Relaxed structures: amorphous Si77Mg23 oxynitride with 68% N

A learned potential made each cell by melting and quenching, and DFT then relaxed it at 0 K.

A cell of the glass, with its volume free (Mg10N40O18Si34), relaxed in r2SCAN+rVV10:
102
Lattice="10.5106 0 0 0 10.5106 0 0 0 10.5106" pbc="T T T"
Si 1.941 7.139 0.015
O 9.004 7.985 0.094
Si 6.02 0.549 0.195
N 3.548 6.45 0.192
Si 8.489 6.427 0.187
Mg 5.574 7.712 0.152
O 7.286 1.584 0.325
N 6.743 9.524 0.424
Si 8.356 9.271 0.899
N 6.962 6.177 0.961
O 9.578 10.476 0.961
Si 6.349 4.564 1.093
Si 9.169 3.702 1.238
N 9.634 5.46 1.226
N 1.738 0.581 1.373
N 4.842 1.098 1.372
N 1.795 4.73 1.436
N 1.169 7.365 1.587
Si 3.395 5.588 1.674
Si 0.124 0.812 1.955
N 10.389 2.617 1.97
N 7.634 3.725 1.957
N 4.788 4.571 2.022
Si 3.204 1.118 2.06
Si 0.502 5.856 2.154
N 8.337 8.561 2.476
Si 1.253 3.527 2.588
N 2.596 2.586 2.939
Si 5.596 1.18 3.004
Mg 7.403 6.547 2.992
N 3.237 6.688 3.084
Si 1.865 7.779 3.106
N 6.87 0.253 3.514
N 5.858 7.928 3.502
N 10.361 10.461 3.506
Si 7.605 3.438 3.613
N 0.637 4.826 3.633
Si 9.557 8.831 3.631
Si 7.03 9.101 3.592
O 2.316 9.271 3.593
N 4.063 0.743 3.662
N 6.014 2.746 3.702
Si 4.842 4.013 3.764
N 0.234 7.619 3.958
Si 4.594 7.035 4.197
N 7.836 5.043 4.444
Si 3.073 1.932 4.459
N 8.684 2.626 4.63
N 5.228 5.457 4.584
Si 1.27 10.208 4.562
Mg 8.607 0.673 4.657
N 8.287 8.957 4.848
N 4.039 3.184 5.143
Mg 4 9.759 5.174
N 2.05 0.97 5.318
Si 0.776 4.96 5.351
N 3.919 7.752 5.556
Si 8.487 3.908 5.74
Si 6.546 5.249 5.66
Si 0.339 7.786 5.78
N 0.869 9.343 5.915
Mg 5.865 2.181 5.951
N 1.687 3.679 6.045
N 1.363 6.418 6.045
N 6.93 3.833 6.531
N 9.905 4.556 6.502
Si 3.312 3.82 6.592
O 6.892 6.53 6.569
Si 3.013 6.783 6.593
Si 8.422 8.927 6.573
O 8.634 0.099 6.679
N 5.052 0.245 6.716
N 9.533 7.709 6.841
O 10.283 1.923 7.001
Mg 1.194 0.383 7.121
Si 0.495 3.37 7.214
N 3.686 5.325 7.191
O 3.821 2.636 7.679
O 2.591 7.793 7.823
N 7.142 8.763 7.75
Si 9.212 1.034 7.903
Si 4.14 1.061 8.026
Mg 10.181 6.272 8.007
Si 5.806 9.835 8.035
Si 7.097 7.02 8.098
N 2.72 0.163 8.443
O 7.944 1.916 8.366
O 1.146 3.477 8.639
Si 3.093 9.034 8.697
O 10.253 0.193 8.765
O 4.7 8.824 8.86
Mg 4.446 5.411 9.033
O 8.377 6.259 8.983
O 5.876 6.636 9.022
N 5.464 0.707 9.1
O 0.918 6.307 9.568
Si 7.655 2.761 9.77
Mg 1.179 10.485 10.041
N 9.1 3.528 10.096
O 6.307 3.828 10.078
O 2.18 8.719 10.057
Mg 0.64 4.412 10.153

A cell of the glass, with its volume free (Mg10N38O19Si33), relaxed in r2SCAN+rVV10:
100
Lattice="10.5375 0 0 0 10.5375 0 0 0 10.5375" pbc="T T T"
Mg 3.877 5.262 0.65
N 3.33 1.431 0.902
N 9.827 4.817 0.916
Si 8.516 9.026 0.911
N 0.492 0.091 1.035
Si 7.412 1.494 1.066
Si 4.671 2.509 1.212
N 5.491 6.5 1.15
Si 0.005 1.676 1.268
N 2.102 5.764 1.364
Mg 3.319 9.589 1.43
N 7.459 10.298 1.37
O 7.416 4.477 1.777
N 8.866 2.146 1.893
N 5.965 1.82 2.03
Si 8.987 3.987 2.045
N 1.898 8.375 2.059
Si 6.373 5.586 2.173
N 9.587 8.626 2.195
Si 0.618 9.418 2.231
O 4.963 9.164 2.273
Si 2.69 2.081 2.473
N 1.021 2.394 2.544
N 3.919 3.463 2.489
Si 6.423 9.696 2.646
Si 1.962 6.804 2.651
O 7.226 8.334 3.072
N 3.492 1.008 3.62
O 3.251 6.571 3.648
Mg 4.829 7.618 3.625
Si 5.298 1.335 3.686
N 9.564 4.18 3.654
N 5.804 5.433 3.69
Si 8.802 8.361 3.739
Mg 8.254 1.127 3.848
N 0.986 10.108 3.755
Si 4.888 4.047 3.924
O 0.823 6.319 3.872
Si 0.276 3.029 4.011
N 6.415 0.137 4.055
N 8.731 6.838 4.384
Si 9.929 5.696 4.5
Si 2.464 10.457 4.567
O 9.938 1.709 4.684
N 5.645 2.662 4.711
N 9.02 9.777 4.822
Mg 2.458 5.399 4.91
Si 10.527 0.141 4.992
N 1.393 3.686 5.04
O 3.43 9.236 4.996
Mg 6.898 6.384 5.216
O 4.109 4.334 5.373
N 5.675 7.936 5.489
Mg 6.979 9.525 5.829
N 1.501 0.494 5.914
Si 4.827 3.027 6.234
N 10.076 5.307 6.216
Si 4.366 8.63 6.225
O 3.615 2.011 6.466
Si 0.83 4.232 6.559
N 7.34 5.404 6.858
Si 2.115 1.686 6.977
O 2.088 5.369 6.95
O 4.967 9.937 7.087
N 3.315 7.907 7.402
N 0.822 2.811 7.456
O 4.621 5.564 7.472
Si 8.898 5.618 7.46
N 5.712 3.259 7.749
Si 3.196 6.23 7.781
Si 6.106 5.029 7.875
O 8.911 7.352 8.006
N 7.378 9.763 8.122
O 10.413 0.451 8.448
Si 5.721 9.871 8.562
N 2.335 1.386 8.688
N 9.263 4.8 8.847
Si 0.684 1.796 8.85
Si 8.255 8.519 8.889
Mg 8.588 0.749 8.959
Si 3.562 8.224 9.123
Si 5.84 2.332 9.233
N 5.028 0.777 9.293
O 6.291 5.711 9.361
N 5.277 8.384 9.4
N 3.08 6.572 9.497
O 1.252 4.787 9.607
Si 3.353 0.658 9.782
Mg 0.722 9.444 9.825
N 2.868 9.544 9.918
N 7.331 1.986 9.979
Si 10.3 4.15 9.986
O 9.226 9.459 9.959
O 0.467 7.369 10.078
N 0.03 2.458 10.247
Si 6.119 7.102 10.222
Mg 9.253 6.351 10.255
O 4.979 3.332 10.37
Si 1.58 6.209 10.382
N 7.712 7.76 10.442

A cell of the glass, with its volume free (Mg10N40O18Si34), relaxed in r2SCAN+rVV10:
102
Lattice="10.5643 0 0 0 10.5643 0 0 0 10.5643" pbc="T T T"
N 5.994 5.601 0.185
Mg 7.105 8.457 0.287
O 7.625 10.378 0.33
O 4.393 3.375 0.378
Mg 9.612 10.491 0.386
O 9.509 4.915 0.505
Si 2.649 10.181 0.606
Si 4.35 1.786 0.685
O 7.284 2.525 0.747
Si 1.938 5.432 0.702
N 2.767 1.272 0.866
Si 0.151 8.064 0.945
O 1.161 6.816 1.043
Si 4.929 4.751 1.131
N 1.063 9.565 1.056
N 3.432 5.594 1.515
O 1.177 4.315 1.634
O 3.711 9.601 1.799
Si 10.089 4.399 1.939
N 5.374 1.377 2.089
Mg 1.751 2.501 2.12
O 10.064 2.772 2.183
Si 6.595 2.562 2.321
N 5.819 4.073 2.488
N 6.286 9.065 2.452
N 9.561 0.17 2.569
N 10.086 8.146 2.602
Si 0.35 9.704 2.74
Si 5.134 10.37 2.658
N 9.577 5.43 3.091
Si 3.134 6.164 3.197
Si 9.414 1.706 3.284
Si 3.138 9.198 3.436
Mg 8.169 9.355 3.388
N 7.764 2.295 3.547
Si 10.509 6.759 3.55
N 3.894 7.668 3.479
Si 5.628 7.948 3.635
N 1.582 6.327 3.844
N 1.596 9.696 3.826
O 2.596 2.607 3.906
Si 5.523 4.823 3.99
N 6.335 6.365 3.969
N 4.187 10.373 4.082
N 3.81 4.951 4.175
Mg 8.328 5.413 4.634
Mg 2.258 0.859 4.652
N 10.334 1.671 4.695
Si 2.819 3.789 5.026
N 6.046 8.624 5.158
O 8.945 9.201 5.184
Si 7.491 2.76 5.275
N 6.225 3.985 5.337
N 10.276 6.851 5.306
Si 1.145 5.901 5.516
N 1.119 4.148 5.55
Si 6.363 7.089 5.688
Si 10.369 2.987 5.797
N 8.826 3.752 5.807
Mg 9.235 0.393 6.025
Mg 4.767 9.938 5.967
N 7.264 1.29 6.105
Si 9.125 7.86 6.092
N 5.017 6.279 6.345
N 7.874 6.728 6.289
N 2.709 1.109 6.533
N 3.751 3.754 6.51
Si 5.293 4.584 6.763
N 2.128 6.321 6.829
Si 3.709 6.946 7.113
N 10.43 1.881 7.301
Si 3.569 2.315 7.387
Mg 8.217 5.044 7.424
N 3.636 8.67 7.385
O 9.54 8.545 7.544
Si 6.482 1.173 7.581
Si 1.462 1.249 7.725
O 5.153 2.114 7.742
O 5.707 10.246 7.816
N 6.194 4.89 8.21
O 1.189 10.277 8.24
Si 2.273 9.085 8.486
O 2.43 2.29 8.626
Si 2.043 6.194 8.587
Si 9.357 2.137 8.721
O 9.677 6.214 8.658
Si 4.81 9.114 8.723
N 7.635 1.553 8.797
N 9.111 3.798 8.829
N 3.734 6.259 8.759
N 1.27 7.754 8.893
Si 10.1 7.813 8.883
Si 5.441 6.213 9.253
N 5.863 7.919 9.262
Si 10.14 4.883 9.555
N 1.326 5.052 9.656
N 3.376 9.586 9.703
O 10.092 1.425 9.935
Mg 7.213 4.097 9.902
O 5.358 1.047 10.154
Si 6.992 1.156 10.337
N 9.472 8.304 10.381

A cell of the glass, with its volume free (Mg10N38O19Si33), relaxed in r2SCAN+rVV10:
100
Lattice="10.3562 0 0 0 10.3562 0 0 0 10.3562" pbc="T T T"
Si 8.795 7.377 0.024
N 4.525 1.809 0.13
O 7.287 6.77 0.071
N 1.086 8.938 0.142
N 6.605 4.077 0.319
Si 3.885 6.231 0.399
Mg 1.112 5.483 0.576
Si 2.719 8.487 0.552
N 6.064 10.115 0.56
Si 3.551 3.125 0.717
O 9.799 6.403 0.847
N 1.976 2.552 0.933
Si 6.701 5.583 1.015
Si 10.132 9.797 0.97
Si 4.548 0.393 1.125
N 8.704 8.798 1.067
Mg 6.85 2.315 1.31
N 2.634 6.941 1.33
O 5.175 6.125 1.362
N 3.363 9.706 1.437
Si 7.331 9.674 1.725
N 8.013 0.815 2.216
O 4.137 3.479 2.216
N 0.332 0.344 2.328
Si 1.42 1.744 2.306
O 7.45 5.665 2.438
N 1.564 5.101 2.619
O 4.969 1.072 2.843
Mg 9.234 6.404 2.754
Si 2.435 6.518 2.932
Si 9.429 1.349 3.018
N 0.166 2.732 2.997
O 6.943 3.066 3.085
N 6.314 9.041 3.077
Si 4.025 2.465 3.476
O 1.378 7.517 3.635
N 2.573 1.563 3.658
Si 0.769 4.185 3.756
Mg 6.282 4.814 3.804
O 3.884 6.864 3.872
Si 5.705 0.02 4.006
Si 5.35 7.833 4.126
O 9.604 4.882 4.182
N 9.191 7.925 4.245
Si 7.375 2.401 4.473
N 8.908 1.546 4.691
O 4.624 3.323 4.676
Si 0.42 8.148 4.759
N 6.439 6.734 4.853
Si 2.093 0.774 5.137
N 6.356 1.142 5.101
N 4.911 9.263 5.076
N 1.748 4.369 5.172
Si 7.99 7.37 5.297
N 1.402 9.546 5.266
N 7.307 3.818 5.502
Si 8.817 4.607 5.61
Mg 2.606 6.043 5.855
Mg 7.885 0.098 5.979
N 1.074 1.789 6.011
O 3.458 0.794 6.174
Si 9.764 1.894 6.161
Mg 5.512 2.692 6.244
N 8.628 6.13 6.383
N 0.801 7.291 6.357
O 7.804 8.606 6.412
Si 1.449 3.403 6.481
N 9.862 3.623 6.644
Si 4.336 9.801 6.589
Si 1.676 8.731 6.778
Mg 6.303 5.625 6.901
N 3.334 8.563 7.18
N 8.951 1.069 7.316
N 3.874 5.826 7.419
Si 9.902 6.674 7.555
O 0.655 9.341 7.836
N 2.408 3.352 7.888
N 5.963 7.434 7.888
O 5.107 0.219 7.968
Si 7.417 8.22 8.022
N 5.181 3.447 8.106
Si 4.288 7.358 8.095
Si 9.401 4.194 8.284
O 7.744 4.314 8.267
Si 3.704 4.408 8.334
Mg 3.715 1.653 8.442
N 0.116 5.427 8.557
N 8.917 7.619 8.646
O 7.367 9.691 8.69
O 2.126 0.731 8.945
Si 8.852 1.39 8.939
Si 6.58 3.449 9.148
O 9.675 2.886 9.231
Si 0.944 10.057 9.223
Si 6.258 0.335 9.305
N 7.197 1.793 9.337
Mg 1.218 2.39 9.478
N 3.723 7.573 9.681
N 9.921 0.478 9.907
N 3.484 4.648 10.101

A cell of the glass, with its volume free (Mg10N40O18Si34), relaxed in r2SCAN+rVV10:
102
Lattice="10.4891 0 0 0 10.4891 0 0 0 10.4891" pbc="T T T"
O 0.337 1.528 0.136
Si 4.256 0.899 0.251
N 7.343 1.308 0.478
N 3.574 2.396 0.641
N 3.904 7.479 0.708
N 6.422 8.822 0.689
O 8.01 3.909 0.783
N 10.383 6.16 0.784
O 1.22 8.441 0.788
Si 1.209 4.911 0.971
Si 4.013 5.842 1.117
Si 2.769 8.785 1.118
Si 10.313 2.319 1.418
Si 6.729 10.433 1.377
Si 7.64 2.529 1.731
Si 0.191 7.584 1.724
N 5.119 0.481 1.752
N 0.44 3.764 1.894
N 2.566 5.398 1.882
O 9.25 8.443 1.863
Mg 9.133 5.039 2.143
O 5.112 5.34 2.198
Mg 7.145 7.714 2.364
N 9.086 2.118 2.492
Mg 4.384 2.568 2.538
O 7.443 5.849 2.495
N 2.869 9.466 2.609
N 6.44 3.052 2.848
N 7.565 10.174 2.859
Si 6.372 4.772 3.126
Si 4.309 10.157 3.061
Si 9.115 9.443 3.221
N 0.667 7.235 3.256
Si 2.897 5.223 3.598
N 5.424 8.834 3.645
N 10.464 10.217 3.733
Mg 0.053 3.496 3.875
O 3.703 3.812 3.926
O 3.77 6.558 4.019
Mg 1.517 8.884 4.051
N 4.106 0.814 4.347
N 9.448 5.131 4.256
Si 6.887 9.494 4.338
N 8.267 8.403 4.424
Si 0.34 6.163 4.511
N 1.593 5.031 4.641
Si 4.466 7.83 4.699
O 1.045 2.202 4.795
N 6.582 4.933 4.844
Si 0.32 0.76 5.007
Mg 5.868 1.843 5.031
O 3.229 8.801 5.192
Mg 2.455 3.382 5.425
Si 8.271 4.929 5.429
Si 3.268 10.441 5.582
O 1.616 10.473 5.719
N 6.758 10.487 5.705
N 0.087 7.212 5.911
N 9.454 1.075 5.994
N 5.396 7.549 6.049
Si 8.873 7.729 5.955
Si 6.244 6.075 6.163
O 8.611 3.623 6.415
N 7.971 6.337 6.41
Si 8.18 0.13 6.651
O 5.377 2.376 6.845
N 3.904 0.029 7.127
N 8.714 9.042 7.066
Si 9.188 2.289 7.176
Mg 5.631 9.331 7.161
N 5.373 5.268 7.336
Si 0.896 6.825 7.417
O 1.008 5.174 7.517
O 2.358 7.525 7.728
Si 5.378 3.722 7.858
Mg 4.241 6.81 7.852
N 7.971 1.271 8.002
Si 4.077 1.477 8.05
N 0.158 2.533 8.092
N 3.789 3.191 8.362
Mg 2.36 9.552 8.364
Si 9.662 8.988 8.529
N 10.286 7.371 8.642
Si 0.467 4.121 8.669
N 0.371 10.115 8.65
O 2.423 1.168 8.827
N 5.634 8.107 8.886
Si 0.787 1.185 9.037
N 6.685 3.464 9.043
N 9.439 4.693 9.188
N 5.27 1.008 9.284
Si 6.867 1.712 9.314
O 8.43 8.951 9.619
Si 9.539 6.313 9.732
Si 7.791 4.566 9.752
Si 7.139 7.968 9.771
N 1.64 4.237 9.935
N 7.784 6.371 9.939
Si 3.273 3.595 9.953
O 4.186 4.978 10.234
Si 4.871 8.593 10.336
N 3.563 9.767 10.355

A cell of the glass, with its volume free (Mg10N38O19Si33), relaxed in r2SCAN+rVV10:
100
Lattice="10.4422 0 0 0 10.4422 0 0 0 10.4422" pbc="T T T"
Si 3.69 5.516 0.332
N 3.629 9.77 0.415
N 4.561 2.111 0.63
O 0.362 2.66 0.6
N 5.298 5.285 0.729
Si 8.422 6.124 0.898
N 10.171 6.069 1.121
N 7.896 4.492 1.161
O 10.346 9.465 1.3
O 2.401 5.56 1.377
O 7.278 7.105 1.674
Si 5.184 2.382 2.147
Si 0.499 2.336 2.169
Mg 3.096 10.311 2.232
Si 1.02 5.556 2.311
N 1.869 1.46 2.623
N 6.803 2.338 2.563
Si 7.423 3.937 2.705
Si 9.691 9.977 2.723
N 9.603 1.281 2.755
N 4.133 3.629 2.827
N 0.666 3.965 2.987
O 8.161 9.487 3.004
O 4.421 1.205 3.099
Si 6.483 6.629 3.098
N 4.779 6.831 3.327
Si 3.091 2.354 3.371
N 6.36 4.982 3.485
Si 8.174 1.84 3.6
Si 4.623 5.073 3.613
N 1.235 6.631 3.618
N 8.588 3.511 3.835
Si 1.429 8.265 3.755
N 2.904 9.014 3.767
N 0.208 9.36 3.981
N 5.682 9.279 4.124
O 7.503 7.246 4.208
Si 4.357 8.265 4.246
Si 7.307 8.926 4.308
Si 10.103 3.859 4.413
Mg 1.292 0.687 4.671
Mg 5.538 0.772 4.814
N 7.63 1.112 4.975
N 2.832 2.301 4.974
N 3.7 5.058 5.115
O 0.191 2.507 5.265
O 10.073 5.124 5.408
Mg 1.525 5.692 5.515
Si 3.366 3.55 5.902
N 7.794 9.099 5.925
N 4.154 7.786 5.975
Mg 9.705 8.269 6.05
Mg 8.051 5.375 6.131
Si 8.285 0.236 6.254
O 9.965 0.016 6.449
Si 4.332 6.097 6.409
O 4.701 0.156 6.538
N 1.264 8.579 6.718
Si 0.941 2.463 6.758
N 4.647 2.89 6.781
Mg 5.837 8.903 6.839
N 1.911 1.001 6.924
N 5.793 5.542 6.943
N 7.618 3.576 6.967
N 1.942 3.852 6.965
Si 2.766 7.956 7.108
Si 3.778 1.303 7.204
O 8.752 6.862 7.204
Si 6.01 3.899 7.41
N 2.814 6.24 7.375
Si 0.87 10.117 7.46
N 7.791 0.818 7.811
O 10.111 2.427 7.783
Si 8.358 2.497 7.973
Si 2.094 4.947 8.34
O 3.343 8.798 8.398
Si 8.182 7.305 8.642
N 6.946 8.528 8.731
N 3.836 1.528 8.87
N 5.903 3.616 9.131
N 0.66 5.396 9.086
N 0.52 10.214 9.095
Si 7.325 10.185 9.113
O 8.548 2.791 9.548
N 3.24 4.381 9.521
Si 4.337 3.029 9.601
N 9.521 7.798 9.647
Mg 10.054 1.484 9.707
N 7.668 6.008 9.728
O 6.016 0.22 9.904
Si 0.391 6.737 10.033
Si 3.041 8.49 9.984
Si 9.963 9.368 10.138
Si 4.468 0.622 10.175
Mg 9.815 4.125 10.221
O 3.937 7.118 10.242
O 8.578 10.301 10.184
Si 6.602 4.658 10.302
O 1.569 7.854 10.29
Mg 5.943 7.339 10.373
